Relaxed structures: P21/c ZrO2(11-1) on Fm-3m Li2Te(110)

2 cells of ZrO2(11-1) on 3 of Li2Te(110), with [101] along [001]; the film is strained by +4.9% and −4.4% in the plane and +0.5% along its normal. The learned potential PET-MAD placed the film on the substrate, for up to three pairs of terminations. DFT then relaxed up to 6 Å on each side of the interface, with the rest of the substrate held and the rest of the film rigid, and the same atoms of each slab alone.

The interface (48 Li, 96 O, 24 Te and 48 Zr atoms), relaxed in r2SCAN+rVV10:
216
Lattice="0 6.484 0 -13.7547 0 0 0 0 50.4" pbc="T T F"
Te -11.454 3.242 7.215
Te -6.869 3.242 7.215
Te -2.284 3.242 7.215
Li -13.746 1.809 7.387
Li -9.161 1.809 7.387
Li -4.576 1.809 7.387
Li -13.748 4.674 7.389
Li -9.163 4.674 7.389
Li -4.578 4.674 7.389
Te -13.752 0 9.476
Te -9.167 0 9.476
Te -4.582 0 9.476
Li -11.461 1.647 9.493
Li -6.876 1.647 9.493
Li -2.291 1.647 9.493
Li -11.461 4.837 9.488
Li -6.877 4.837 9.488
Li -2.292 4.837 9.488
Li -9.17 1.621 11.783
Li -4.585 1.621 11.783
Li 0 1.621 11.783
Te -11.462 3.242 11.783
Te -6.877 3.242 11.783
Te -2.292 3.242 11.783
Li -9.17 4.863 11.783
Li -4.585 4.863 11.783
Li 0 4.863 11.783
Te -9.17 0 14.075
Te -4.585 0 14.075
Te 0 0 14.075
Li -11.462 1.621 14.075
Li -6.877 1.621 14.075
Li -2.292 1.621 14.075
Li -11.462 4.863 14.075
Li -6.877 4.863 14.075
Li -2.292 4.863 14.075
Li -9.17 1.621 16.368
Li -4.585 1.621 16.368
Li 0 1.621 16.368
Te -11.462 3.242 16.368
Te -6.877 3.242 16.368
Te -2.292 3.242 16.368
Li -9.17 4.863 16.368
Li -4.585 4.863 16.368
Li 0 4.863 16.368
Te -9.17 0 18.66
Te -4.585 0 18.66
Te 0 0 18.66
Li -11.462 1.621 18.66
Li -6.877 1.621 18.66
Li -2.292 1.621 18.66
Li -11.462 4.863 18.66
Li -6.877 4.863 18.66
Li -2.292 4.863 18.66
Li -4.538 4.622 20.624
Li -4.555 1.611 20.844
Li -9.124 1.636 20.924
Te -6.853 3.14 20.89
Li -9.161 4.825 20.886
Li -0.019 1.721 20.967
Te -2.31 3.189 21.056
Te -11.448 3.304 21.118
Li -0.165 4.978 21.171
Li -6.822 5.168 22.432
Te -4.563 6.223 22.758
Te -8.821 0.048 23.136
Li -11.398 5.291 23.085
Te -13.736 0.411 23.349
Li -11.086 1.492 23.343
Li -3.638 3.809 23.603
Li -2.566 1.252 23.672
Li -6.06 1.877 23.959
O -4.253 2.143 24.737
O -11.401 5.214 24.903
O -10.549 1.639 25.257
O -3.418 4.754 25.346
O -13.685 3.519 25.487
O -6.73 0.417 25.566
Zr -4.435 0.144 25.674
O -2.273 0.488 25.706
O -6.658 3.159 25.684
O -9.168 3.714 25.737
Zr -11.415 3.467 25.817
Zr -8.403 1.788 25.864
Zr -1.344 5.003 26.009
Zr -7.588 5.017 26.14
Zr -0.648 1.688 26.235
Zr -11.408 0.065 26.415
Zr -4.491 3.302 26.39
O -13.518 6.234 26.545
O -9.139 6.397 26.711
O -2.162 3.077 26.772
O -5.493 5.123 26.916
O -12.38 1.938 27.018
O -4.604 1.401 27.284
O -11.295 4.614 27.411
O -8.636 2.064 27.92
O -1.86 5.279 27.975
O -7.816 4.745 28.274
O -0.939 1.495 28.406
O -11.091 0.317 28.611
O -4.227 3.544 28.586
Zr -8.772 0.145 28.837
Zr -1.894 3.366 28.88
O -6.643 0.405 29.011
O -13.507 3.666 28.999
Zr -5.707 5.003 29.13
Zr -12.573 1.749 29.157
Zr -4.993 1.64 29.323
Zr -11.867 4.887 29.365
O -10.926 2.982 29.532
O -4.07 6.233 29.468
Zr -1.944 0.043 29.609
Zr -8.823 3.286 29.59
O -6.498 3.096 29.88
O -13.367 6.325 29.914
O -2.904 1.909 30.1
O -9.73 5.163 30.09
O -8.878 1.39 30.48
O -2.001 4.632 30.48
O -12.988 1.997 31.168
O -6.111 5.239 31.168
O -5.242 1.443 31.559
O -12.119 4.685 31.559
O -1.656 0.286 31.752
O -8.533 3.528 31.752
Zr -13.074 0.075 32.043
Zr -6.196 3.317 32.043
O -10.948 0.356 32.179
O -4.071 3.598 32.179
Zr -3.158 1.71 32.332
Zr -10.035 4.952 32.332
Zr -9.3 1.597 32.498
Zr -2.423 4.839 32.498
O -1.511 2.949 32.652
O -8.388 6.191 32.652
Zr -13.139 3.232 32.787
Zr -6.261 6.474 32.787
O -10.804 3.021 33.075
O -3.927 6.263 33.075
O -7.22 1.863 33.273
O -0.343 5.105 33.273
O -13.224 1.308 33.663
O -6.347 4.55 33.663
O -3.58 1.915 34.35
O -10.457 5.157 34.35
O -9.588 1.361 34.742
O -2.71 4.603 34.742
O -6.002 0.203 34.935
O -12.879 3.445 34.935
Zr -10.543 3.234 35.225
Zr -3.665 6.476 35.225
O -1.54 0.274 35.361
O -8.417 3.516 35.361
Zr -7.504 1.627 35.515
Zr -0.627 4.869 35.515
Zr -13.646 1.514 35.681
Zr -6.769 4.756 35.681
O -5.857 2.866 35.834
O -12.734 6.108 35.834
Zr -3.73 3.15 35.97
Zr -10.608 6.391 35.97
O -1.396 2.938 36.258
O -8.273 6.18 36.258
O -11.566 1.78 36.455
O -4.689 5.022 36.455
O -3.816 1.225 36.845
O -10.693 4.467 36.845
O -7.926 1.832 37.533
O -1.048 5.074 37.533
O -0.179 1.278 37.924
O -7.057 4.52 37.924
O -10.324 0.13 38.109
O -3.446 3.372 38.109
Zr -1.112 3.166 38.396
Zr -7.989 6.408 38.396
O -5.89 0.221 38.502
O -12.767 3.462 38.502
Zr -11.821 1.566 38.685
Zr -4.943 4.808 38.685
Zr -4.257 1.465 38.886
Zr -11.134 4.707 38.886
O -10.186 2.801 39.03
O -3.309 6.043 39.03
Zr -8.038 3.083 39.144
Zr -1.16 6.324 39.144
O -5.695 2.913 39.447
O -12.572 6.155 39.447
O -2.134 1.721 39.639
O -9.011 4.963 39.639
O -8.162 1.158 40.057
O -1.284 4.4 40.057
O -12.318 1.854 40.683
O -5.44 5.096 40.683
O -4.443 1.28 41.078
O -11.32 4.522 41.078
O -0.818 0.115 41.224
O -7.695 3.357 41.224
Zr -2.375 1.492 41.743
Zr -5.437 3.167 41.714
Zr -9.252 4.734 41.743
Zr -12.314 6.41 41.714
O -10.165 0.151 41.949
O -3.288 3.393 41.949
Zr -8.49 1.466 42.039
Zr -1.613 4.708 42.039
O -0.83 2.74 42.349
Zr -12.417 2.99 42.305
O -7.707 5.982 42.349
Zr -5.54 6.232 42.305
O -6.463 1.643 42.74
O -9.86 2.997 42.664
O -13.34 4.885 42.74
O -2.983 6.239 42.664
O -12.368 1.267 43.205
O -5.49 4.509 43.205

The strained slab of P21/c ZrO2(11-1) alone (96 O and 48 Zr atoms), relaxed in r2SCAN+rVV10:
144
Lattice="0 6.484 0 -13.7547 0 0 0 0 32" pbc="T T F"
O -4.458 1.905 6.81
O -11.335 5.147 6.81
O -10.361 1.525 7.274
O -3.484 4.767 7.275
O -6.921 0.169 7.363
O -0.044 3.411 7.362
Zr -4.433 0.167 7.701
O -2.226 0.423 7.657
Zr -11.31 3.409 7.701
O -9.103 3.665 7.657
Zr -8.325 1.709 7.966
Zr -1.448 4.951 7.966
O -6.649 3.016 8.068
O -13.526 6.258 8.069
Zr -0.688 1.669 8.263
Zr -4.495 3.232 8.296
Zr -7.565 4.91 8.263
Zr -11.372 6.474 8.296
O -2.232 3.056 8.776
O -9.109 6.298 8.776
O -12.368 1.876 8.942
O -5.49 5.118 8.942
O -4.481 1.308 9.325
O -11.358 4.55 9.325
O -8.653 2.013 9.95
O -1.776 5.255 9.95
O -0.93 1.452 10.367
O -7.807 4.694 10.367
O -11.101 0.25 10.575
O -4.224 3.492 10.575
Zr -8.784 0.086 10.865
Zr -1.907 3.328 10.865
O -6.626 0.371 10.972
O -13.504 3.613 10.972
Zr -12.549 1.707 11.121
Zr -5.671 4.949 11.121
Zr -4.988 1.597 11.325
Zr -11.866 4.839 11.325
O -10.92 2.939 11.499
O -4.043 6.181 11.499
Zr -1.934 0.002 11.612
Zr -8.812 3.244 11.612
O -6.484 3.042 11.888
O -13.362 6.284 11.888
O -2.877 1.871 12.095
O -9.754 5.113 12.095
O -8.873 1.346 12.473
O -1.995 4.588 12.473
O -12.983 1.953 13.16
O -6.106 5.195 13.16
O -5.236 1.399 13.552
O -12.114 4.641 13.552
O -1.651 0.242 13.745
O -8.528 3.484 13.745
Zr -13.068 0.031 14.035
Zr -6.191 3.273 14.035
O -10.943 0.312 14.171
O -4.066 3.554 14.171
Zr -3.153 1.666 14.325
Zr -10.03 4.908 14.325
Zr -9.295 1.553 14.491
Zr -2.418 4.795 14.491
O -1.505 2.905 14.644
O -8.383 6.147 14.644
Zr -13.134 3.188 14.78
Zr -6.256 6.43 14.78
O -10.799 2.977 15.068
O -3.922 6.219 15.068
O -7.215 1.819 15.265
O -0.337 5.061 15.265
O -13.219 1.263 15.655
O -6.342 4.506 15.655
O -3.574 1.871 16.343
O -10.452 5.113 16.343
O -9.583 1.317 16.734
O -2.705 4.559 16.734
O -5.997 0.159 16.927
O -12.874 3.401 16.927
Zr -10.537 3.19 17.218
Zr -3.66 6.432 17.218
O -1.534 0.229 17.354
O -8.412 3.471 17.354
Zr -7.499 1.583 17.507
Zr -0.622 4.825 17.507
Zr -13.641 1.47 17.673
Zr -6.764 4.712 17.673
O -5.852 2.822 17.827
O -12.729 6.064 17.827
Zr -3.725 3.105 17.962
Zr -10.602 6.347 17.962
O -1.391 2.894 18.25
O -8.268 6.136 18.25
O -11.561 1.736 18.448
O -4.684 4.978 18.448
O -3.81 1.181 18.838
O -10.688 4.423 18.838
O -7.921 1.788 19.526
O -1.043 5.03 19.526
O -0.174 1.234 19.917
O -7.051 4.476 19.917
O -10.318 0.086 20.102
O -3.441 3.328 20.102
Zr -1.107 3.122 20.389
Zr -7.984 6.364 20.389
O -5.885 0.176 20.494
O -12.762 3.418 20.494
Zr -11.816 1.522 20.677
Zr -4.938 4.764 20.677
Zr -4.252 1.421 20.878
Zr -11.129 4.663 20.878
O -10.181 2.757 21.023
O -3.303 5.999 21.023
Zr -8.032 3.038 21.137
Zr -1.155 6.28 21.137
O -5.689 2.869 21.44
O -12.567 6.111 21.44
O -2.129 1.677 21.632
O -9.006 4.919 21.632
O -8.156 1.114 22.05
O -1.279 4.356 22.05
O -12.312 1.81 22.675
O -5.435 5.052 22.675
O -4.438 1.236 23.07
O -11.315 4.478 23.07
O -0.812 0.071 23.216
O -7.69 3.313 23.216
Zr -2.37 1.448 23.736
Zr -5.432 3.123 23.706
Zr -9.247 4.69 23.736
Zr -12.309 6.365 23.706
O -10.16 0.106 23.941
O -3.283 3.349 23.941
Zr -8.485 1.422 24.032
Zr -1.608 4.664 24.032
O -0.825 2.696 24.341
Zr -12.412 2.946 24.298
O -7.702 5.938 24.341
Zr -5.535 6.188 24.298
O -6.458 1.599 24.732
O -9.855 2.953 24.657
O -13.335 4.841 24.732
O -2.977 6.195 24.657
O -12.363 1.223 25.198
O -5.485 4.465 25.198
